Relaxed surfaces of NaGeB3 (Pnnm)

Miller indices refer to the conventional cell with roughly a = 6.2 Å, b = 7.7 Å, c = 5.1 Å. A slab's termination, or an adsorbate's site, needn't be the most stable one. Unless it was free, the lattice is the bulk crystal's, which may come from another functional.

A (110) slab (36 B, 12 Ge and 12 Na atoms), relaxed in r2SCAN:
60
Lattice="5.1136 0 0 0 9.9423 0 0 0 28.5788" pbc="T T F"
Na 2.557 5.142 7.664
Ge 2.557 2.061 8.037
Ge 0 7.034 8.003
Na 0 0.557 8.093
B 0 4.796 8.619
B 1.695 8.153 8.657
B 3.418 8.153 8.657
B 0.872 3.213 8.881
B 4.242 3.213 8.881
B 2.557 9.755 8.85
B 2.557 7.52 10.025
B 0.896 4.525 10.072
B 4.218 4.525 10.072
B 1.679 9.027 10.205
B 3.434 9.027 10.205
B 0 3.119 10.443
Ge 2.557 5.565 10.755
Na 2.557 2.23 10.86
Na 0 6.808 11.056
Ge 0 9.526 11.435
Ge 0 1.919 12.2
Na 2.557 8.935 12.687
Ge 2.557 5.776 13.155
B 0 8.306 13.254
B 1.687 2.341 13.456
B 3.426 2.341 13.456
Na 0 4.437 13.46
B 0.875 6.886 13.806
B 4.238 6.886 13.806
B 2.557 3.805 13.887
B 2.557 1.47 14.692
B 0.875 8.331 14.773
B 4.238 8.331 14.773
Na 0 0.838 15.119
B 1.687 2.934 15.122
B 3.426 2.934 15.122
B 0 6.911 15.325
Ge 2.557 9.441 15.424
Na 2.557 6.282 15.892
Ge 0 3.356 16.378
Ge 0 5.691 17.143
Na 0 8.409 17.523
Na 2.557 3.045 17.719
Ge 2.557 9.652 17.824
B 0 2.156 18.136
B 1.679 6.19 18.374
B 3.434 6.19 18.374
B 0.896 0.75 18.507
B 4.218 0.75 18.507
B 2.557 7.697 18.554
B 0.872 2.062 19.698
B 4.242 2.062 19.698
B 2.557 5.462 19.729
B 1.695 7.065 19.922
B 3.418 7.065 19.922
B 0 0.479 19.96
Ge 2.557 3.214 20.541
Na 0 4.718 20.485
Ge 0 8.184 20.576
Na 2.557 0.133 20.915

A (120) slab (48 B, 16 Ge and 16 Na atoms), relaxed in r2SCAN with the first 43 atoms held:
80
Lattice="5.1136 0 0 0 14.5712 0 0 0 29.9621" pbc="T T F"
B 1.683 11.458 11.635
B 3.43 11.458 11.635
B 2.557 9.937 11.778
Ge 2.557 4.084 12.094
B 0.873 5.354 12.385
B 4.24 5.354 12.385
Na 0 9.481 12.492
Ge 0 0.128 12.586
Ge 0 12.262 12.661
Na 0 2.909 12.755
B 0.873 7.036 12.861
B 4.24 7.036 12.861
Ge 2.557 8.306 13.153
B 2.557 2.453 13.468
B 1.683 0.932 13.612
B 3.43 0.932 13.612
B 0 5.871 13.823
Na 2.557 12.163 14.004
Na 2.557 5.419 14.539
B 0 11.711 14.721
B 1.683 2.078 14.932
B 3.43 2.078 14.932
B 2.557 0.557 15.075
Ge 2.557 9.275 15.391
B 0.873 10.546 15.683
B 4.24 10.546 15.683
Na 0 0.101 15.789
Ge 0 5.32 15.883
Ge 0 2.882 15.958
Na 0 8.101 16.052
B 0.873 12.228 16.158
B 4.24 12.228 16.158
Ge 2.557 13.498 16.45
B 2.557 7.645 16.766
B 1.683 6.124 16.909
B 3.43 6.124 16.909
B 0 11.062 17.12
Na 2.557 2.783 17.302
Na 2.557 10.61 17.836
B 0 2.331 18.018
B 1.683 7.27 18.229
B 3.43 7.27 18.229
B 2.557 5.749 18.372
Na 2.557 1.308 7.206
B 0 1.178 8.187
Ge 2.557 13.34 8.778
Na 0 11.91 9.067
B 0.874 14.557 9.097
B 4.239 14.557 9.097
B 0.879 1.732 9.559
B 4.235 1.732 9.559
Ge 0 8.908 9.672
Ge 2.557 2.754 10.069
B 2.557 11.656 10.065
Na 2.557 7.227 10.344
B 1.662 10.174 10.36
B 3.452 10.174 10.36
B 0 0.579 10.533
Na 2.557 14.288 11.358
B 0 6.646 11.458
Ge 2.557 0.012 18.551
B 0.882 1.144 18.856
B 4.231 1.144 18.856
Na 0 13.28 18.868
Ge 0 8.132 19.113
Na 0 5.259 19.207
Ge 0 10.569 19.289
B 0.864 2.757 19.53
B 4.25 2.757 19.53
Ge 2.557 4.044 19.791
B 2.557 12.948 19.836
B 1.661 11.549 20.183
B 3.452 11.549 20.183
B 0 1.378 20.311
B 1.602 13.098 21.267
B 3.511 13.098 21.267
Na 2.557 1.391 21.464
B 2.557 11.764 21.605
Ge 0 14.374 21.857
Na 0 11.367 22.497

A (010) slab (24 B, 8 Ge and 8 Na atoms), relaxed in r2SCAN with the first 17 atoms held:
40
Lattice="5.1136 0 0 0 6.1501 0 0 0 29.7576" pbc="T T F"
B 0 5.781 12.163
Ge 2.557 2.066 12.664
B 0.873 0.837 13.099
B 4.24 0.837 13.099
B 0.873 5.313 13.6
B 4.24 5.313 13.6
Ge 2.557 4.084 14.034
B 0 0.369 14.536
Na 0 3.447 15.222
Na 2.557 0.372 15.383
B 2.557 3.444 16.069
Ge 0 1.009 16.57
B 1.683 2.238 17.005
B 3.43 2.238 17.005
B 1.683 3.912 17.506
B 3.43 3.912 17.506
Ge 0 5.141 17.94
Na 0 3.718 7.353
Na 2.557 6.129 7.654
B 2.557 3.463 8.269
Ge 0 1.006 8.67
B 1.681 2.224 9.139
B 3.433 2.224 9.139
B 1.673 3.902 9.698
B 3.441 3.902 9.698
Ge 0 5.14 10.131
B 2.557 2.695 10.6
Na 0 2.552 11.326
Na 2.557 5.796 11.283
B 2.557 2.722 18.447
Na 2.557 5.951 18.912
Na 0 2.958 19.573
B 0 5.774 19.97
Ge 2.557 2.028 20.488
B 0.907 0.834 20.829
B 4.207 0.834 20.829
B 0.916 5.228 21.35
B 4.198 5.228 21.35
Ge 2.557 4.097 21.723
B 0 0.231 22.055
